Relaxed surfaces of Ho6Tl2C (Fm-3m)

Miller indices refer to the conventional cell with roughly a = 9.8 Å. A slab's termination, or an adsorbate's site, needn't be the most stable one. Unless it was free, the lattice is the bulk crystal's, which may come from another functional.

A (111) slab (2 C, 12 Ho and 4 Tl atoms, net moment 3.4 μB), relaxed in r2SCAN:
18
Lattice="6.843 0 0 -3.4215 5.9263 0 0 0 23.721" pbc="T T F"
Ho 0 1.934 7.61
Ho -1.747 4.959 7.61
Ho 1.747 4.959 7.61
Tl 3.422 1.975 7.812
C 0 0 9.054
Ho 1.672 0.966 10.42
Ho 5.171 0.966 10.42
Tl 0 3.951 10.438
Ho 3.422 3.995 10.42
Tl 0 0 13.283
Ho -1.672 2.985 13.301
Ho 1.672 2.985 13.301
Ho 0 5.882 13.301
C 0 3.951 14.667
Tl 3.422 1.975 15.909
Ho 0 2.017 16.111
Ho -1.675 4.918 16.111
Ho 1.675 4.918 16.111

A (100) slab (3 C, 18 Ho and 6 Tl atoms, net moment 1 μB), relaxed in r2SCAN with the first 9 atoms held:
27
Lattice="6.843 0 0 0 6.843 0 0 0 27.4808" pbc="T T F"
Ho 1.742 1.742 12.509
Ho 5.101 1.742 12.509
C 3.422 3.422 12.509
Ho 1.742 5.101 12.509
Ho 5.101 5.101 12.509
Tl 3.422 0 14.928
Tl 0 3.422 14.928
Ho 3.422 3.422 14.884
Ho 0 0 14.972
Ho 2 1.281 7.531
Ho 5.562 2 7.531
Ho 1.281 4.843 7.531
Ho 4.843 5.562 7.531
C 0 0 7.755
Ho 0 0 10.031
Ho 3.422 3.422 10.055
Tl 3.422 0 10.159
Tl 0 3.422 10.159
C 0 0 17.371
Ho 1.681 1.686 17.393
Ho 5.157 1.681 17.393
Ho 1.686 5.162 17.393
Ho 5.162 5.157 17.393
Tl 3.422 0 19.525
Tl 0 3.422 19.525
Ho 0 0 19.762
Ho 3.422 3.422 19.907

A (110) slab (3 C, 18 Ho and 6 Tl atoms, net moment 2.5 μB), relaxed in r2SCAN:
27
Lattice="6.843 0 0 0 9.6775 0 0 0 25.5426" pbc="T T F"
Ho 1.704 0 7.709
Ho 5.139 0 7.709
Ho 0 2.426 9.229
Ho 0 7.251 9.229
C 0 0 9.38
Tl 3.422 2.277 9.434
Tl 3.422 7.4 9.434
Ho 1.775 4.839 11.016
Ho 5.068 4.839 11.016
Ho 1.647 0 11.052
Ho 5.196 0 11.052
Tl 0 2.449 12.771
Ho 3.422 2.465 12.771
C 3.422 4.839 12.771
Tl 0 7.229 12.771
Ho 3.422 7.212 12.771
Ho 1.647 0 14.491
Ho 5.196 0 14.491
Ho 1.775 4.839 14.526
Ho 5.068 4.839 14.526
Tl 3.422 2.277 16.108
Tl 3.422 7.4 16.108
C 0 0 16.163
Ho 0 2.426 16.313
Ho 0 7.251 16.313
Ho 1.704 0 17.833
Ho 5.139 0 17.833

A (331) slab (5 C, 30 Ho and 10 Tl atoms, net moment 1.9 μB), relaxed in r2SCAN:
45
Lattice="6.843 0 0 3.4215 14.9141 0 0 0 27.4906" pbc="T T F"
Ho 5.128 14.557 7.749
Ho 8.558 14.557 7.749
Ho 6.843 2.297 8.749
Tl 3.422 2.274 8.883
C 3.422 14.909 9.394
Ho 1.75 5.124 9.802
Ho 5.093 5.124 9.802
Ho 3.422 12.523 9.76
Tl 6.843 12.736 9.941
Ho 3.422 7.862 10.776
Ho 1.65 0.384 11.019
Ho 5.193 0.384 11.019
Tl 6.843 7.755 11.051
C 3.422 5.509 11.48
Ho 5.192 10.598 12.037
Ho 8.494 10.598 12.037
Tl 6.843 3.148 12.076
Ho 3.422 3.208 12.072
Ho 1.747 5.899 13.094
Ho 5.096 5.899 13.094
Tl 3.422 13.32 13.234
Ho 6.843 13.305 13.239
C 6.843 10.989 13.745
Tl 3.422 8.658 14.257
Ho 6.843 8.674 14.252
Ho 1.675 1.166 14.396
Ho 5.168 1.166 14.396
Tl 3.422 3.917 15.415
Ho 6.843 3.856 15.419
Ho 5.192 11.38 15.454
Ho 8.494 11.38 15.454
C 6.843 1.555 16.01
Tl 6.843 14.223 16.439
Ho 1.771 6.681 16.471
Ho 5.072 6.681 16.471
Ho 3.422 14.116 16.714
Tl 6.843 9.243 17.55
Ho 1.671 1.941 17.688
Ho 5.172 1.941 17.688
Ho 3.422 9.455 17.731
C 3.422 7.069 18.096
Tl 6.843 4.791 18.607
Ho 3.422 4.767 18.741
Ho 1.715 7.422 19.741
Ho 5.128 7.422 19.741
